Relaxed surfaces of CaScGaO4 (Pnma)

Miller indices refer to the conventional cell with roughly a = 9.3 Å, b = 3.1 Å, c = 10.8 Å. A slab's termination, or an adsorbate's site, needn't be the most stable one. Unless it was free, the lattice is the bulk crystal's, which may come from another functional.

A (001) slab (4 Ca, 4 Ga, 16 O and 4 Sc atoms), relaxed in r2SCAN:
28
Lattice="3.0673 0 0 0 9.3538 0 0 0 25.2471" pbc="T T F"
O 0.767 4.602 7.643
O 2.3 7.576 8.311
Ca 0.767 2.494 8.453
Sc 2.3 5.433 8.583
Ga 0.767 8.579 8.827
O 2.3 0.751 8.932
O 2.3 3.546 9.737
O 0.767 5.857 10.212
O 0.767 8.672 10.694
Ga 2.3 0.645 11.1
Sc 0.767 4.003 11.104
Ca 2.3 6.96 11.542
O 0.767 1.864 11.59
O 2.3 4.495 12.384
O 2.3 9.172 12.863
Ca 2.3 2.283 13.705
O 0.767 6.541 13.658
Ga 2.3 5.322 14.147
Sc 0.767 8.679 14.143
O 0.767 3.995 14.553
O 0.767 1.18 15.035
O 2.3 8.223 15.511
O 2.3 5.428 16.316
Ga 0.767 3.902 16.42
Sc 2.3 0.756 16.664
Ca 0.767 7.171 16.794
O 2.3 2.899 16.936
O 0.767 9.279 17.604

A (101) slab (8 Ca, 8 Ga, 32 O and 8 Sc atoms), relaxed in r2SCAN:
56
Lattice="3.0673 0 0 0 14.265 0 0 0 29.5823" pbc="T T F"
O 2.3 12.398 7.73
O 2.3 8.943 7.969
Ga 0.767 13.579 8.21
Ca 0.767 10.58 8.264
O 2.3 0.619 8.569
O 2.3 5.836 9.233
Ga 2.3 7.709 9.198
Sc 0.767 4.602 9.822
O 0.767 13.201 10.092
Ca 0.767 1.28 10.232
O 2.3 3.216 10.283
O 2.3 10.568 10.33
O 0.767 7.895 10.436
Sc 2.3 12.546 11.184
Sc 0.767 9.832 11.509
O 0.767 5.033 11.763
Ca 2.3 6.822 12.053
O 2.3 0.083 12.309
O 0.767 11.67 12.421
Sc 2.3 3.653 12.473
O 2.3 9.195 12.779
O 0.767 2.423 12.898
Ga 0.767 0.47 13.522
O 0.767 7.168 13.734
Ca 2.3 11.459 14.167
O 2.3 4.626 14.38
Ga 2.3 8.449 14.526
O 2.3 1.084 14.831
O 0.767 13.181 14.752
Ga 0.767 5.816 15.057
O 0.767 9.639 15.202
Ca 0.767 2.807 15.416
O 2.3 7.097 15.849
Ga 2.3 13.795 16.06
O 2.3 11.842 16.685
O 0.767 5.07 16.804
Sc 0.767 10.612 17.109
O 2.3 2.595 17.161
O 0.767 14.182 17.274
Ca 0.767 7.443 17.529
O 2.3 9.232 17.82
Sc 2.3 4.433 18.074
Sc 0.767 1.719 18.398
O 2.3 6.37 19.147
O 0.767 3.697 19.252
O 0.767 11.049 19.299
Ca 2.3 12.985 19.35
O 2.3 1.064 19.491
Sc 2.3 9.663 19.76
O 0.767 8.429 20.35
Ga 0.767 6.556 20.384
O 0.767 13.646 21.013
Ca 2.3 3.685 21.318
Ga 2.3 0.686 21.372
O 0.767 5.322 21.614
O 0.767 1.867 21.853

A (110) slab (16 Ca, 16 Ga, 64 O and 16 Sc atoms), relaxed in r2SCAN with the first 44 atoms held:
112
Lattice="9.8439 0 0 0 10.7702 0 0 0 27.3769" pbc="T T F"
Ca 1.436 3.714 11.48
Ca 6.496 7.057 11.525
O 2 7.144 11.665
O 2.662 10.482 11.882
O 7.901 0.735 11.986
Sc 7.88 4.236 11.979
O 3.459 2.421 12.143
Ga 8.118 9.581 12.057
O 8.917 7.806 12.319
Ga 4.258 4.196 12.405
O 4.475 6.12 12.476
Sc 4.497 9.621 12.483
O 9.714 5.096 12.58
O 0.532 1.759 12.797
Ca 5.88 1.671 12.937
Ca 1.096 9.099 12.982
O 6.445 9.012 13.122
O 7.106 5.674 13.339
Sc 2.48 1.15 13.436
O 2.502 4.65 13.443
Ga 2.719 6.574 13.514
O 7.903 2.964 13.601
O 3.518 8.349 13.776
Ga 8.702 1.189 13.863
Sc 8.941 6.535 13.941
O 8.919 10.035 13.934
O 4.315 0.289 14.038
O 4.976 3.627 14.255
Ca 0.48 3.714 14.394
Ca 5.541 7.057 14.44
O 1.045 7.144 14.579
O 1.706 10.482 14.796
O 6.946 0.735 14.901
Sc 6.924 4.236 14.893
Ga 7.163 9.581 14.972
O 2.503 2.421 15.058
O 7.962 7.806 15.234
Ga 3.302 4.196 15.32
O 3.519 6.12 15.391
Sc 3.541 9.621 15.398
O 8.759 5.096 15.495
O 9.42 1.759 15.712
Ca 4.924 1.671 15.852
Ca 0.141 9.099 15.897
O 2.848 5.53 7.291
O 9.114 5.692 7.564
O 5.371 8.047 7.796
Ga 4.133 6.696 7.988
Sc 1.075 6.394 8.077
Ca 7.323 6.921 8.378
Ca 2.569 3.602 8.597
O 6.935 3.656 8.729
Sc 8.743 4.303 9.002
O 3.558 10.394 9.026
O 8.766 0.547 9.115
O 2.769 7.302 9.111
O 0.045 8.002 9.103
O 4.426 2.549 9.174
O 5.314 5.918 9.315
Sc 5.182 9.416 9.387
Ga 8.927 9.559 9.476
O 0.849 5.104 9.607
Ga 5.358 4.081 9.657
Ca 6.937 1.638 9.879
O 1.544 1.895 10.009
Ca 2.038 9.188 10.008
O 7.294 8.87 10.08
Sc 3.503 1.158 10.382
O 8.069 5.728 10.377
O 8.882 2.984 10.641
O 3.422 4.663 10.591
Ga 3.564 6.556 10.733
Ga 9.755 1.247 10.847
O 4.546 8.259 10.879
O 5.312 0.221 10.988
Sc 0.054 6.531 11.012
O 0.033 10.003 11.084
O 5.937 3.656 11.455
O 5.483 9.041 15.922
O 1.544 4.618 16.293
Sc 1.523 1.146 16.364
O 6.109 5.606 16.388
O 6.875 2.874 16.498
Ga 1.665 6.632 16.53
Ga 7.857 1.171 16.644
O 2.539 8.37 16.736
O 7.999 10.048 16.786
O 3.352 0.343 17
Sc 7.918 6.544 16.995
O 4.127 3.485 17.297
Ca 9.383 3.803 17.368
O 0.033 7.28 17.368
Ca 4.483 7.024 17.498
Ga 6.062 9.466 17.72
O 0.728 10.489 17.77
Ga 2.493 4.174 17.901
Sc 6.239 4.03 17.99
O 6.107 0.533 18.062
O 6.995 7.934 18.203
O 8.652 1.917 18.265
O 1.532 2.617 18.273
O 2.655 5.932 18.262
O 7.863 5.008 18.351
Sc 2.677 9.688 18.375
O 4.485 9.041 18.648
Ca 8.852 8.987 18.78
Ca 4.098 1.536 18.999
Sc 0.502 1.009 19.3
Ga 7.288 1.31 19.388
O 6.049 2.662 19.581
O 2.307 0.307 19.813
O 8.572 0.145 20.086

A (111) slab (16 Ca, 16 Ga, 64 O and 16 Sc atoms), relaxed in r2SCAN with the first 42 atoms held:
112
Lattice="9.8439 0 0 0.9557 11.1576 0 0 0 26.2456" pbc="T T F"
O 7.843 4.304 11.1
Ga 5.586 7.343 11.155
Ca 3.348 4.352 11.258
Ca 3.964 9.919 11.301
O 9.312 9.798 11.413
O 5.371 2.931 11.56
Sc 1.964 7.194 11.557
Sc 9.791 4.725 11.876
O 6.385 8.988 11.872
O 2.444 2.121 12.019
Ca 7.792 2 12.131
Ca 8.408 7.567 12.175
Ga 6.17 4.576 12.277
O 3.912 7.614 12.332
Sc 4.392 1.366 12.476
O 1.942 10.574 12.464
O 1.782 5.399 12.681
O 6.226 0.378 12.832
O 6.386 6.415 12.848
Ga 0.77 1.293 12.898
O 9.815 3.074 13.109
O 0.985 8.083 13.137
Ga 10.03 9.865 13.347
O 4.413 4.743 13.397
O 4.573 10.78 13.414
O 9.018 5.758 13.564
O 8.857 0.583 13.781
Sc 6.408 9.792 13.769
O 6.888 3.543 13.913
Ga 4.63 6.582 13.969
Ca 2.392 3.591 14.071
Ca 3.008 9.158 14.115
O 8.356 9.037 14.227
O 4.415 2.17 14.374
Sc 1.008 6.432 14.37
Sc 8.836 3.964 14.689
O 5.429 8.227 14.685
O 1.488 1.359 14.832
Ca 6.836 1.239 14.944
Ca 7.452 6.806 14.988
Ga 5.214 3.815 15.09
O 2.956 6.853 15.146
O 2.98 9.889 7.516
O 5.53 0.985 7.786
O 6.039 6.456 7.825
O 1.049 7.337 7.984
Ga 0.964 0.092 8.122
Sc 7.198 0.134 8.166
O 0.769 1.902 8.192
Ca 4.483 5.001 8.448
Ca 4.869 10.775 8.446
O 8.821 5.095 8.571
Sc 2.716 8.127 8.625
Ga 6.358 7.973 8.675
O 7.33 9.576 8.72
O 10.106 10.584 8.676
O 6.357 3.723 8.763
Sc 0.805 5.616 9.023
Ca 8.817 2.913 9.21
Ca 9.445 8.406 9.279
O 3.462 2.952 9.356
Ga 7.178 5.306 9.429
Sc 5.365 2.198 9.527
O 4.775 8.515 9.539
O 2.776 6.214 9.689
O 1.946 0.209 9.803
O 7.181 1.054 9.917
Ga 1.799 2.15 9.969
O 7.351 7.198 10.094
O 0.954 3.872 10.246
O 1.889 8.886 10.285
O 4.605 0.334 10.595
O 5.362 5.537 10.59
O 10.002 6.558 10.747
Ga 1.08 10.677 10.677
O 9.736 1.361 11.044
Sc 7.334 10.578 11.001
Sc 3.466 0.58 15.245
O 1.063 9.796 15.202
O 0.797 4.6 15.499
Ga 9.72 0.481 15.568
O 5.438 5.62 15.655
O 6.194 10.823 15.651
O 8.911 2.272 15.96
O 9.846 7.285 15.999
O 3.448 3.96 16.152
Ga 9.001 9.008 16.277
O 3.618 10.104 16.329
O 8.853 10.948 16.442
O 8.023 4.944 16.556
O 6.025 2.643 16.706
Sc 5.434 8.959 16.718
Ga 3.621 5.852 16.817
O 7.338 8.206 16.89
Ca 1.354 2.751 16.967
Ca 1.983 8.244 17.035
Sc 9.995 5.542 17.223
O 3.47 1.581 17.525
O 4.442 7.434 17.483
O 0.693 0.573 17.57
Sc 8.084 3.03 17.62
Ga 4.442 3.185 17.571
O 1.979 6.062 17.675
Ca 5.931 0.383 17.8
Ca 6.316 6.157 17.797
O 10.031 9.255 18.054
Sc 3.602 11.023 18.079
Ga 9.835 11.065 18.124
O 9.75 3.82 18.261
O 4.761 4.702 18.421
O 5.269 10.173 18.46
O 7.819 1.268 18.729

A (100) slab (16 Ca, 16 Ga, 64 O and 16 Sc atoms), relaxed in r2SCAN:
112
Lattice="6.1345 0 0 0 10.7702 0 0 0 33.873" pbc="T T F"
Ca 5.447 6.364 7.709
Ca 0.803 1.986 7.887
O 2.23 3.76 8.2
O 5.496 3.913 8.176
O 5.351 8.523 8.259
O 2.218 0.162 8.471
O 5.47 0.376 8.708
Sc 3.867 9.776 8.898
Sc 0.78 9.599 9.032
Ga 3.833 4.003 9.151
O 3.998 6 9.259
O 0.731 6.229 9.328
Ga 0.855 4.269 9.494
O 2.403 8.407 9.576
O 0.839 2.359 10.192
Ga 2.453 6.59 10.203
O 3.831 2.428 10.279
Sc 5.386 1.154 10.629
Sc 2.341 1.121 10.709
O 2.293 4.727 10.789
Ga 5.426 6.368 10.75
O 5.528 4.528 10.896
O 0.764 10.388 10.928
O 3.884 10.422 10.86
O 3.899 7.19 11.704
O 0.61 7.324 11.808
Ca 2.302 9.022 12.07
Ca 3.853 3.734 12.276
Ca 5.364 9.186 12.303
Ca 0.825 3.666 12.411
O 2.316 1.692 12.727
O 5.389 1.672 12.754
O 2.304 5.13 13.501
O 5.37 5.133 13.495
Sc 3.833 6.543 13.804
Sc 0.761 6.568 13.794
O 0.785 10.024 13.806
O 3.81 10.042 13.79
Ga 0.763 1.163 14.035
Ga 3.844 1.19 14.012
O 2.308 7.814 14.313
O 5.351 7.818 14.386
O 0.771 2.964 14.843
O 3.84 2.964 14.848
Ga 2.305 9.59 15.116
Ga 5.369 9.575 15.22
O 2.295 0.745 15.371
O 5.371 0.725 15.383
Sc 2.305 4.245 15.403
Sc 5.372 4.244 15.395
O 0.769 5.678 15.728
O 3.834 5.674 15.73
O 0.77 9.015 16.428
O 3.826 9.029 16.428
Ca 5.37 7.044 16.881
Ca 2.297 7.069 16.867
Ca 0.771 1.683 17.006
Ca 3.832 1.659 16.992
O 2.297 3.63 17.445
O 5.376 3.644 17.445
O 2.298 0.293 18.145
O 5.368 0.289 18.143
O 0.772 6.13 18.502
O 3.831 6.11 18.49
Sc 0.763 9.63 18.47
Sc 3.83 9.629 18.478
Ga 3.833 4.189 18.653
Ga 0.762 4.205 18.757
O 2.296 8.349 19.03
O 5.362 8.349 19.025
O 3.851 2.433 19.487
O 0.759 2.429 19.56
Ga 2.304 6.548 19.838
Ga 5.357 6.575 19.861
Sc 2.307 1.183 20.079
Sc 5.369 1.158 20.069
O 2.283 4.638 20.067
O 5.392 4.657 20.083
O 0.763 10.515 20.372
O 3.832 10.518 20.378
O 0.751 7.077 21.146
O 3.813 7.057 21.119
Ca 2.242 9.051 21.462
Ca 3.838 3.8 21.57
Ca 5.349 9.119 21.597
Ca 0.765 3.637 21.803
O 2.457 1.939 22.065
O 5.303 1.804 22.169
O 2.303 5.003 22.945
O 5.318 5.037 23.013
O 3.673 9.913 22.977
Ga 3.776 0.983 23.123
O 0.774 10.112 23.084
Sc 0.726 6.506 23.164
Sc 3.815 6.539 23.244
O 5.37 7.813 23.594
Ga 0.615 1.205 23.67
O 2.228 7.744 23.681
O 0.664 3.022 24.297
Ga 2.212 9.654 24.379
O 2.336 0.844 24.545
O 5.204 0.615 24.614
Ga 5.368 9.388 24.722
Sc 2.288 4.214 24.841
Sc 5.335 4.391 24.975
O 3.731 5.761 25.165
O 0.85 5.547 25.402
O 3.851 3.138 25.614
O 0.837 9.145 25.673
O 3.706 9.298 25.697
Ca 2.264 7.371 25.986
Ca 3.755 0.979 26.164
